Relaxed surfaces of Hf2CoCuSn2 (P-4m2)

Miller indices refer to the conventional cell with roughly a = 4.3 Å, c = 6.1 Å. A slab's termination, or an adsorbate's site, needn't be the most stable one. Unless it was free, the lattice is the bulk crystal's, which may come from another functional.

A (001) slab (4 Co, 4 Cu, 8 Hf and 8 Sn atoms), relaxed in RPBE:
24
Lattice="6.1903 0 0 0 6.1903 0 0 0 27.4826" pbc="T T F"
Cu 3.095 0 7.639
Sn 1.497 1.598 8.96
Sn 4.693 4.592 8.96
Hf 4.679 1.584 9.21
Hf 1.511 4.607 9.21
Co 0 0 10.645
Co 3.095 3.095 10.645
Hf 1.556 1.539 12.057
Hf 4.634 4.651 12.057
Sn 4.646 1.551 12.196
Sn 1.544 4.639 12.196
Cu 3.095 0 13.743
Cu 0 3.095 13.74
Sn 1.551 1.544 15.286
Sn 4.639 4.646 15.286
Hf 4.651 1.556 15.425
Hf 1.539 4.634 15.425
Co 0 0 16.837
Co 3.095 3.095 16.837
Hf 1.584 1.511 18.273
Hf 4.607 4.679 18.273
Sn 4.592 1.497 18.523
Sn 1.598 4.693 18.523
Cu 0 3.095 19.844

A (001) slab with CO added as an adsorbate (1 C, 4 Co, 4 Cu, 8 Hf, 1 O and 8 Sn atoms), relaxed in RPBE with the first 17 atoms held:
26
Lattice="6.1903 0 0 0 6.1903 0 0 0 27.4826" pbc="T T F"
Cu 3.095 0 6.389
Sn 1.497 1.598 7.71
Sn 4.693 4.592 7.71
Hf 4.679 1.584 7.96
Hf 1.511 4.607 7.96
Co 0 0 9.395
Co 3.095 3.095 9.395
Hf 1.556 1.539 10.807
Hf 4.634 4.651 10.807
Sn 4.646 1.551 10.946
Sn 1.544 4.639 10.946
Cu 3.095 0 12.493
Cu 0 3.095 12.49
Sn 1.551 1.544 14.036
Sn 4.639 4.646 14.036
Hf 4.651 1.556 14.175
Hf 1.539 4.634 14.175
Co 3.124 3.116 15.591
Co 6.17 6.161 15.591
Hf 4.623 4.662 17.023
Hf 1.602 1.491 17.089
Sn 4.593 1.503 17.247
Sn 1.59 4.689 17.248
Cu 0.057 3.034 18.601
C 1.571 1.499 19.348
O 1.644 1.415 20.513

A (001) slab with CO added as an adsorbate (1 C, 4 Co, 4 Cu, 8 Hf, 1 O and 8 Sn atoms), relaxed in RPBE with the first 17 atoms held:
26
Lattice="6.1903 0 0 0 6.1903 0 0 0 27.4826" pbc="T T F"
Cu 3.095 0 6.389
Sn 1.497 1.598 7.71
Sn 4.693 4.592 7.71
Hf 4.679 1.584 7.96
Hf 1.511 4.607 7.96
Co 0 0 9.395
Co 3.095 3.095 9.395
Hf 1.556 1.539 10.807
Hf 4.634 4.651 10.807
Sn 4.646 1.551 10.946
Sn 1.544 4.639 10.946
Cu 3.095 0 12.493
Cu 0 3.095 12.49
Sn 1.551 1.544 14.036
Sn 4.639 4.646 14.036
Hf 4.651 1.556 14.175
Hf 1.539 4.634 14.175
Co 0.02 0.013 15.623
Co 3.083 3.076 15.623
Hf 1.727 1.37 17.12
Sn 4.796 1.681 17.129
Sn 1.417 4.493 17.13
Hf 4.387 4.902 17.159
C 3.147 6.143 18.385
Cu 6.107 3.181 18.719
O 2.375 0.725 19.087
